Relaxed structures: Fd-3m Ge(110) on F-43m HoAuSn(110)

3 cells of Ge(110) on 2 of HoAuSn(110), with [1-1-2] along [001]; the film is strained by −4.2% and −4.2% in the plane and +3.3% along its normal. The learned potential PET-MAD placed the film on the substrate, for up to three pairs of terminations. DFT then relaxed up to 6 Å on each side of the interface, with the rest of the substrate held and the rest of the film rigid, and the same atoms of each slab alone.

The interface (Au20Ge66H6Ho20Sn20), relaxed in r2SCAN+rVV10:
132
Lattice="0 6.6378 0 -9.3873 0 0 0 0 60.48" pbc="T T F"
Sn -7.042 6.595 7.414
Sn -2.348 6.595 7.414
Au -4.695 1.532 7.598
Au -0.001 1.532 7.598
Ho -7.044 3.34 7.621
Ho -2.35 3.34 7.621
Ho -4.693 0.022 9.941
Ho 0 0.022 9.941
Sn -4.694 3.345 9.948
Sn 0 3.345 9.948
Au -7.04 5.004 9.972
Au -2.346 5.004 9.972
Sn -7.04 0 12.334
Sn -2.347 0 12.334
Au -4.694 1.659 12.334
Au 0 1.659 12.334
Ho -7.04 3.319 12.334
Ho -2.347 3.319 12.334
Ho -4.694 0 14.681
Ho 0 0 14.681
Sn -4.694 3.319 14.681
Sn 0 3.319 14.681
Au -7.04 4.978 14.681
Au -2.347 4.978 14.681
Sn -7.04 0 17.028
Sn -2.347 0 17.028
Au -4.694 1.659 17.028
Au 0 1.659 17.028
Ho -7.04 3.319 17.028
Ho -2.347 3.319 17.028
Ho -4.694 0 19.375
Ho 0 0 19.375
Sn -4.694 3.319 19.375
Sn 0 3.319 19.375
Au -7.04 4.978 19.375
Au -2.347 4.978 19.375
Sn -7.04 0 21.721
Sn -2.347 0 21.721
Au -4.694 1.659 21.721
Au 0 1.659 21.721
Ho -7.04 3.319 21.721
Ho -2.347 3.319 21.721
Ho -4.694 0 24.068
Ho 0 0 24.068
Sn -4.694 3.319 24.068
Sn 0 3.319 24.068
Au -7.04 4.978 24.068
Au -2.347 4.978 24.068
Sn -2.398 0.059 26.424
Au -4.726 1.644 26.417
Au -0.027 1.679 26.39
Ho -7.091 3.298 26.432
Ho -2.348 3.346 26.403
Sn -7.021 6.616 26.445
Sn -4.647 3.391 28.624
Ho -0.011 0.069 28.747
Au -2.455 5.122 28.682
Sn -0.108 3.49 28.768
Au -7.058 4.886 28.761
Ho -4.799 0.175 29.01
Ge -7.031 0.616 30.854
Ge -3.349 2.462 31.002
Ge -0.885 2.363 31.06
Ge -3.561 4.926 31.115
Ge -6.059 4.929 31.187
Ge -0.032 0.104 31.42
Ge -0.073 3.538 33.102
Ge -7.043 3.652 33.088
Ge -6.327 1.338 33.152
Ge -3.942 1.466 33.181
Ge -3.121 5.864 33.303
Ge -0.755 5.81 33.445
Ge -0.774 2.535 35.235
Ge -6.329 4.665 35.237
Ge -7.026 0.321 35.257
Ge -3.172 2.487 35.264
Ge -3.944 4.743 35.281
Ge -9.382 0.297 35.387
Ge -6.305 1.361 37.331
Ge -3.92 1.416 37.331
Ge -7.049 3.629 37.331
Ge -0.047 3.574 37.331
Ge -3.176 5.787 37.331
Ge -0.791 5.842 37.331
Ge -7.049 0.31 39.397
Ge -0.047 0.255 39.397
Ge -3.176 2.468 39.397
Ge -0.791 2.523 39.397
Ge -6.305 4.68 39.397
Ge -3.92 4.735 39.397
Ge -6.305 1.361 41.463
Ge -3.92 1.416 41.463
Ge -7.049 3.629 41.463
Ge -0.047 3.574 41.463
Ge -3.176 5.787 41.463
Ge -0.791 5.842 41.463
Ge -7.049 0.31 43.529
Ge -0.047 0.255 43.529
Ge -3.176 2.468 43.529
Ge -0.791 2.523 43.529
Ge -6.305 4.68 43.529
Ge -3.92 4.735 43.529
Ge -6.305 1.361 45.595
Ge -3.92 1.416 45.595
Ge -7.049 3.629 45.595
Ge -0.047 3.574 45.595
Ge -3.176 5.787 45.595
Ge -0.791 5.842 45.595
Ge -7.048 0.308 47.656
Ge -0.044 0.254 47.655
Ge -3.173 2.466 47.655
Ge -0.789 2.52 47.656
Ge -6.302 4.679 47.655
Ge -3.918 4.733 47.656
Ge -6.304 1.354 49.716
Ge -3.912 1.418 49.716
Ge -7.041 3.631 49.716
Ge -0.046 3.566 49.716
Ge -3.175 5.779 49.716
Ge -0.783 5.843 49.716
Ge -7.048 0.306 51.773
Ge -0.042 0.257 51.772
Ge -3.171 2.47 51.772
Ge -0.79 2.518 51.773
Ge -6.3 4.683 51.772
Ge -3.919 4.731 51.773
H -6.481 1.103 52.96
H -3.738 1.67 52.956
H -0.223 3.316 52.96
H -6.868 3.883 52.956
H -3.352 5.528 52.96
H -0.609 6.095 52.956

The strained slab of Fd-3m Ge(110) alone (Ge66H6), relaxed in r2SCAN+rVV10:
72
Lattice="0 6.6378 0 -9.3873 0 0 0 0 35.84" pbc="T T F"
Ge -6.898 0.652 6.81
Ge -0.64 2.864 6.81
Ge -3.769 5.077 6.81
Ge -9.184 0.735 7.645
Ge -2.926 2.948 7.645
Ge -6.055 5.16 7.645
Ge -6.371 1.403 9.189
Ge -0.113 3.616 9.189
Ge -3.242 5.829 9.189
Ge -3.955 1.504 9.293
Ge -7.084 3.716 9.293
Ge -0.826 5.929 9.293
Ge -7.082 0.396 11.312
Ge -0.824 2.608 11.312
Ge -3.953 4.821 11.312
Ge -0.083 0.332 11.365
Ge -3.212 2.544 11.365
Ge -6.341 4.757 11.365
Ge -6.35 1.431 13.4
Ge -3.964 1.486 13.4
Ge -0.092 3.643 13.4
Ge -7.094 3.699 13.4
Ge -3.221 5.856 13.4
Ge -0.835 5.911 13.4
Ge -0.092 0.325 15.466
Ge -7.094 0.38 15.466
Ge -3.221 2.537 15.466
Ge -0.835 2.592 15.466
Ge -6.35 4.75 15.466
Ge -3.964 4.805 15.466
Ge -6.35 1.431 17.532
Ge -3.964 1.486 17.532
Ge -0.092 3.643 17.532
Ge -7.094 3.699 17.532
Ge -3.221 5.856 17.532
Ge -0.835 5.911 17.532
Ge -0.092 0.325 19.598
Ge -7.094 0.38 19.598
Ge -3.221 2.537 19.598
Ge -0.835 2.592 19.598
Ge -6.35 4.75 19.598
Ge -3.964 4.805 19.598
Ge -6.35 1.431 21.664
Ge -3.964 1.486 21.664
Ge -0.092 3.643 21.664
Ge -7.094 3.699 21.664
Ge -3.221 5.856 21.664
Ge -0.835 5.911 21.664
Ge -0.088 0.323 23.724
Ge -7.092 0.377 23.725
Ge -3.218 2.536 23.724
Ge -0.834 2.59 23.725
Ge -6.347 4.748 23.724
Ge -3.963 4.803 23.725
Ge -6.348 1.423 25.785
Ge -3.957 1.488 25.785
Ge -0.09 3.636 25.785
Ge -7.086 3.7 25.785
Ge -3.219 5.848 25.785
Ge -0.827 5.913 25.785
Ge -0.086 0.327 27.841
Ge -7.093 0.375 27.842
Ge -3.215 2.539 27.841
Ge -0.834 2.588 27.842
Ge -6.344 4.752 27.841
Ge -3.963 4.801 27.842
H -6.526 1.172 29.029
H -3.783 1.739 29.025
H -0.268 3.385 29.029
H -6.912 3.952 29.025
H -3.397 5.598 29.029
H -0.654 6.165 29.025
